Relaxed point defects in WHfCu6Te4Se4 (F-43m)

Each is one defect in a periodic cell, named by the atoms that it adds and removes. Nearby atoms may have rearranged, and its site needn't be the most stable one. Unless it was free, the lattice is the bulk crystal's, which may come from another functional.

One Cu vacancy (Cu23Hf4Se16Te16W4), relaxed in r2SCAN:
63
Lattice="0 11.6312 0 -11.6312 0 0 0 0 11.6312" pbc="T T T"
Hf -5.956 0 0
Cu -3.002 0 0
W -0.052 0 0
Cu -0.013 2.899 0.017
Cu -8.738 5.816 0
W -5.795 5.816 0
Cu -2.878 5.816 0
Hf 0.001 5.816 0
Cu -5.816 8.737 0.058
Te -10.103 1.416 1.416
Se -4.435 1.43 1.43
Se -10.183 7.273 1.444
Te -7.298 4.311 1.482
Se -1.446 4.37 1.459
Te -4.301 7.295 1.514
Se -7.208 10.097 1.534
Te -1.544 10.128 1.503
Cu -0.013 0.017 2.899
Cu -11.62 5.817 2.89
Cu -5.816 5.808 2.927
Cu -5.816 11.573 2.894
Te -7.298 1.482 4.311
Te -10.125 4.314 4.314
Te -1.486 7.311 4.32
Te -4.301 10.118 4.336
Se -1.446 1.459 4.37
Se -4.359 4.364 4.364
Se -7.264 7.265 4.366
Se -10.183 10.187 4.358
Cu -8.738 0 5.816
W -5.795 0 5.816
Cu -2.878 0 5.816
Hf 0.001 0 5.816
Cu -11.62 2.89 5.817
Cu -5.816 2.927 5.808
W -11.616 5.816 5.816
Cu -8.702 5.816 5.816
Hf -5.811 5.816 5.816
Cu -2.919 5.816 5.816
Cu -11.62 8.742 5.814
Cu -5.816 8.704 5.823
Se -10.183 1.444 7.273
Te -4.301 1.514 7.295
Te -1.486 4.32 7.311
Se -7.264 4.366 7.265
Te -10.125 7.317 7.317
Se -4.359 7.267 7.267
Te -7.298 10.15 7.32
Se -1.446 10.172 7.261
Cu -5.816 0.058 8.737
Cu -11.62 5.814 8.742
Cu -5.816 5.823 8.704
Cu -0.013 11.614 8.732
Se -7.208 1.534 10.097
Te -1.544 1.503 10.128
Te -4.301 4.336 10.118
Te -7.298 7.32 10.15
Se -10.183 4.358 10.187
Se -1.446 7.261 10.172
Te -10.103 10.216 10.216
Se -4.435 10.201 10.201
Cu -5.816 2.894 11.573
Cu -0.013 8.732 11.614
